Relaxed surfaces of Ba2HgO4 (I4/mmm)

Miller indices refer to the conventional cell with roughly a = 4.3 Å, c = 13.0 Å. A slab's termination, or an adsorbate's site, needn't be the most stable one. Unless it was free, the lattice is the bulk crystal's, which may come from another functional.

A (110) slab (8 Ba, 4 Hg and 16 O atoms), relaxed in r2SCAN with the first 12 atoms held:
28
Lattice="6.0932 0 0 -3.0466 6.485 0 0 0 27.9864" pbc="T T F"
Hg 3.047 0 12.47
Ba 0 1.833 12.47
O 3.047 2.088 12.47
O 0 4.397 12.47
Ba 3.047 4.652 12.47
O 1.523 0 13.993
O 4.57 0 13.993
Hg 0 0 15.517
Ba 3.047 1.833 15.517
O 0 2.088 15.517
O 3.047 4.397 15.517
Ba 0 4.652 15.517
O 1.718 0 8.221
Hg 0.031 0 9.311
Ba 2.908 1.893 9.474
O 0.028 2.038 9.489
O 3.075 4.447 9.489
Ba -0.138 4.592 9.474
O 4.532 0 10.549
O 1.562 0 11.126
O 4.608 0 16.861
O 1.486 0 17.438
Ba -0.138 1.893 18.513
O 3.075 2.038 18.498
O 0.028 4.447 18.498
Ba 2.908 4.592 18.513
Hg 3.077 0 18.675
O 4.764 0 19.765

A (110) slab (8 Ba, 4 Hg and 16 O atoms), relaxed in r2SCAN with the first 14 atoms held:
28
Lattice="6.0932 0 0 -3.0466 6.485 0 0 0 26.4631" pbc="T T F"
Hg 3.047 0 10.947
Ba 0 1.833 10.947
O 3.047 2.088 10.947
O 0 4.397 10.947
Ba 3.047 4.652 10.947
O 1.523 0 12.47
O 4.57 0 12.47
Hg 0 0 13.993
Ba 3.047 1.833 13.993
O 0 2.088 13.993
O 3.047 4.397 13.993
Ba 0 4.652 13.993
O 1.523 0 15.517
O 4.57 0 15.517
Hg 0 0 7.682
O 0 2.064 7.817
O 3.047 4.421 7.817
Ba 3.047 1.924 8.175
Ba 0 4.561 8.175
O 1.588 0 9.372
O 4.505 0 9.372
O 3.047 2.05 16.801
O 0 4.435 16.801
Hg 3.047 0 16.979
Ba 0 1.856 17.109
Ba 3.047 4.629 17.109
O 1.484 0 18.234
O 4.61 0 18.234

A (001) slab (4 Ba, 2 Hg and 8 O atoms), relaxed in r2SCAN:
14
Lattice="4.3086 0 0 0 4.3086 0 0 0 26.4607" pbc="T T F"
O 0 0 7.91
Ba 2.154 2.154 8.173
Hg 0 0 9.979
O 2.154 0 9.954
O 0 2.154 9.954
Ba 2.154 2.154 11.83
O 0 0 12.079
O 2.154 2.154 14.382
Ba 0 0 14.63
O 2.154 0 16.506
O 0 2.154 16.506
Hg 2.154 2.154 16.481
Ba 0 0 18.288
O 2.154 2.154 18.551

A (211) slab (12 Ba, 6 Hg and 24 O atoms), relaxed in r2SCAN with the first 16 atoms held:
42
Lattice="7.165 0 0 3.2787 8.8156 0 0 0 26.9662" pbc="T T F"
Ba 8.784 7.031 11.442
O 5.222 3.355 11.712
Ba 4.938 8.494 11.981
O 3.98 0.702 12.358
Hg 5.87 1.535 12.665
O 3.926 5.942 12.665
O 7.759 2.368 12.972
Ba 2.915 3.391 13.348
O 9.796 8.53 13.618
Ba 6.233 4.854 13.887
O 8.554 5.877 14.264
O 5.222 2.302 14.571
Hg 3.279 6.71 14.571
O 5.168 7.543 14.878
Ba 7.489 8.566 15.254
O 3.926 4.89 15.524
O 6.407 1.784 8.129
Ba 6.103 7.038 8.453
Hg 7.014 0.01 8.801
O 8.358 8.137 8.828
O 5.293 4.459 8.979
O 1.788 0.672 9.054
Ba 4.169 1.919 9.432
O 3.805 7.179 9.782
Ba 7.514 3.234 10.006
O 2.68 4.265 10.636
Hg 4.509 5.198 10.73
O 6.529 0.828 10.907
O 6.341 6.152 10.998
Ba 7.454 1.239 15.853
O 2.64 2.286 16.273
O 9.802 7.407 16.42
Hg 4.534 3.189 16.552
O 6.404 4.084 16.629
Ba 8.742 4.966 17.055
O 5.143 1.385 17.328
Ba 5.009 6.388 17.7
O 7.347 7.641 18.253
O 3.546 4.171 18.416
O 0.788 0.034 18.547
Hg 9.273 8.285 18.53
Ba 2.985 1.36 18.788
